Relaxed structures from a DFT study of NH2 adsorbed on bare Pt(111)

They can include metastable forms and reference structures, such as a clean host or a free molecule. Learned potentials proposed many of the starting structures, and made any amorphous part.

A slab (H2NPt64), relaxed in rev-vdW-DF2 with the first 32 atoms held:
67
Lattice="11.1835 0 0 -5.5917 9.6852 0 0 0 24.1752" pbc="T T F"
Pt 0 1.615 5.037
Pt 2.796 1.615 5.037
Pt 5.591 1.615 5.037
Pt 8.388 1.615 5.037
Pt -1.398 4.035 5.037
Pt 1.398 4.035 5.037
Pt 4.193 4.035 5.037
Pt 6.99 4.035 5.037
Pt -2.796 6.457 5.037
Pt 0 6.457 5.037
Pt 2.796 6.457 5.037
Pt 5.592 6.457 5.037
Pt -4.193 8.878 5.037
Pt -1.398 8.878 5.037
Pt 1.398 8.878 5.037
Pt 4.193 8.878 5.037
Pt 1.398 0.807 7.319
Pt 4.193 0.807 7.319
Pt 6.99 0.807 7.319
Pt 9.786 0.807 7.319
Pt 0 3.228 7.319
Pt 2.796 3.228 7.319
Pt 5.592 3.228 7.319
Pt 8.388 3.228 7.319
Pt -1.398 5.65 7.319
Pt 1.398 5.65 7.319
Pt 4.193 5.65 7.319
Pt 6.99 5.65 7.319
Pt -2.796 8.07 7.319
Pt 0 8.07 7.319
Pt 2.796 8.07 7.319
Pt 5.592 8.07 7.319
Pt 1.398 2.414 9.545
Pt 5.58 0.022 9.565
Pt 8.398 0.022 9.565
Pt -1.392 2.436 9.574
Pt 4.189 2.436 9.574
Pt 6.99 2.441 9.577
Pt -2.796 4.861 9.579
Pt -0.001 4.862 9.587
Pt 2.796 4.862 9.588
Pt 5.592 4.861 9.579
Pt -4.194 7.27 9.58
Pt 1.398 7.278 9.59
Pt -2.795 9.677 9.571
Pt 5.591 9.677 9.571
Pt -1.354 7.255 9.655
Pt 4.149 7.255 9.655
Pt 1.397 3.975 11.797
Pt 1.397 9.017 11.82
Pt -0.002 1.637 11.871
Pt 2.797 1.637 11.871
Pt 5.587 1.679 11.879
Pt 8.391 1.679 11.879
Pt -1.403 4.068 11.868
Pt 4.199 4.068 11.868
Pt 6.99 4.084 11.881
Pt -2.807 6.498 11.89
Pt 5.602 6.498 11.89
Pt -4.194 8.91 11.885
Pt -1.419 8.957 11.888
Pt 4.214 8.957 11.888
Pt -0.023 6.55 11.985
Pt 2.818 6.55 11.986
N 1.397 6.438 13.492
H 1.397 5.572 14.04
H 1.398 7.255 14.11

A slab (H2NPt64), relaxed in vdW-DF2 with the first 32 atoms held:
67
Lattice="11.6431 0 0 -5.8215 10.0832 0 0 0 25.1688" pbc="T T F"
Pt 0 1.681 5.244
Pt 2.911 1.681 5.244
Pt 5.821 1.681 5.244
Pt 8.732 1.681 5.244
Pt -1.456 4.201 5.244
Pt 1.456 4.201 5.244
Pt 4.366 4.201 5.244
Pt 7.277 4.201 5.244
Pt -2.911 6.722 5.244
Pt 0 6.722 5.244
Pt 2.911 6.722 5.244
Pt 5.821 6.722 5.244
Pt -4.366 9.243 5.244
Pt -1.456 9.243 5.244
Pt 1.456 9.243 5.244
Pt 4.366 9.243 5.244
Pt 1.456 0.84 7.62
Pt 4.366 0.84 7.62
Pt 7.277 0.84 7.62
Pt 10.188 0.84 7.62
Pt 0 3.361 7.62
Pt 2.911 3.361 7.62
Pt 5.821 3.361 7.62
Pt 8.732 3.361 7.62
Pt -1.456 5.882 7.62
Pt 1.456 5.882 7.62
Pt 4.366 5.882 7.62
Pt 7.277 5.882 7.62
Pt -2.911 8.402 7.62
Pt 0 8.402 7.62
Pt 2.911 8.402 7.62
Pt 5.821 8.402 7.62
Pt 1.455 2.528 9.923
Pt 2.914 0.002 9.959
Pt 11.64 0.002 9.959
Pt 5.807 0.051 9.955
Pt 8.747 0.052 9.955
Pt -1.448 2.565 9.962
Pt 4.359 2.565 9.962
Pt 7.277 2.574 9.967
Pt -2.908 5.096 9.97
Pt 0.003 5.094 9.983
Pt 2.907 5.094 9.983
Pt 5.818 5.096 9.97
Pt -4.366 7.591 9.971
Pt 1.455 7.608 9.991
Pt -1.386 7.575 10.091
Pt 4.297 7.575 10.091
Pt 1.455 4.147 12.264
Pt 1.455 9.51 12.308
Pt -0.008 1.759 12.367
Pt 2.918 1.759 12.367
Pt 5.817 1.842 12.38
Pt 8.737 1.842 12.38
Pt -1.454 4.31 12.36
Pt 4.365 4.31 12.36
Pt 7.277 4.336 12.379
Pt -2.927 6.839 12.4
Pt 5.838 6.839 12.4
Pt -4.366 9.342 12.39
Pt -1.487 9.421 12.401
Pt 4.398 9.421 12.401
Pt -0.045 6.935 12.519
Pt 2.956 6.935 12.519
N 1.455 6.777 14.023
H 1.455 5.906 14.548
H 1.455 7.564 14.668

A slab (H2NPt64), relaxed in RPBE with the first 32 atoms held:
67
Lattice="11.2922 0 0 -5.6461 9.7794 0 0 0 24.4104" pbc="T T F"
Pt 0 1.63 5.085
Pt 2.824 1.63 5.085
Pt 5.646 1.63 5.085
Pt 8.469 1.63 5.085
Pt -1.412 4.074 5.085
Pt 1.412 4.074 5.085
Pt 4.234 4.074 5.085
Pt 7.058 4.074 5.085
Pt -2.824 6.52 5.085
Pt 0 6.52 5.085
Pt 2.823 6.52 5.085
Pt 5.646 6.52 5.085
Pt -4.234 8.965 5.085
Pt -1.412 8.965 5.085
Pt 1.412 8.965 5.085
Pt 4.234 8.965 5.085
Pt 1.412 0.815 7.39
Pt 4.234 0.815 7.39
Pt 7.058 0.815 7.39
Pt 9.881 0.815 7.39
Pt 0 3.26 7.39
Pt 2.823 3.26 7.39
Pt 5.646 3.26 7.39
Pt 8.469 3.26 7.39
Pt -1.412 5.705 7.39
Pt 1.412 5.705 7.39
Pt 4.234 5.705 7.39
Pt 7.058 5.705 7.39
Pt -2.824 8.149 7.39
Pt 0 8.149 7.39
Pt 2.823 8.149 7.39
Pt 5.646 8.149 7.39
Pt 1.412 2.437 9.632
Pt 5.634 0.023 9.654
Pt 8.48 0.023 9.654
Pt -1.405 2.46 9.663
Pt 4.229 2.46 9.663
Pt 7.058 2.466 9.667
Pt -2.823 4.91 9.669
Pt 0 4.91 9.68
Pt 2.823 4.91 9.681
Pt 5.645 4.91 9.669
Pt -4.235 7.34 9.67
Pt 1.412 7.349 9.682
Pt -2.822 9.769 9.66
Pt 5.645 9.769 9.66
Pt -1.361 7.323 9.756
Pt 4.183 7.323 9.756
Pt 1.411 4.002 11.905
Pt 1.411 9.118 11.929
Pt -0.003 1.651 11.984
Pt 2.825 1.651 11.984
Pt 5.641 1.7 11.992
Pt 8.473 1.7 11.992
Pt -1.418 4.108 11.98
Pt 4.24 4.108 11.98
Pt 7.058 4.128 11.995
Pt -2.833 6.562 12.005
Pt 5.655 6.562 12.005
Pt -4.235 8.997 11.999
Pt -1.434 9.048 12.002
Pt 4.257 9.048 12.002
Pt -0.019 6.621 12.116
Pt 2.842 6.621 12.116
N 1.411 6.508 13.633
H 1.411 5.646 14.181
H 1.412 7.318 14.255
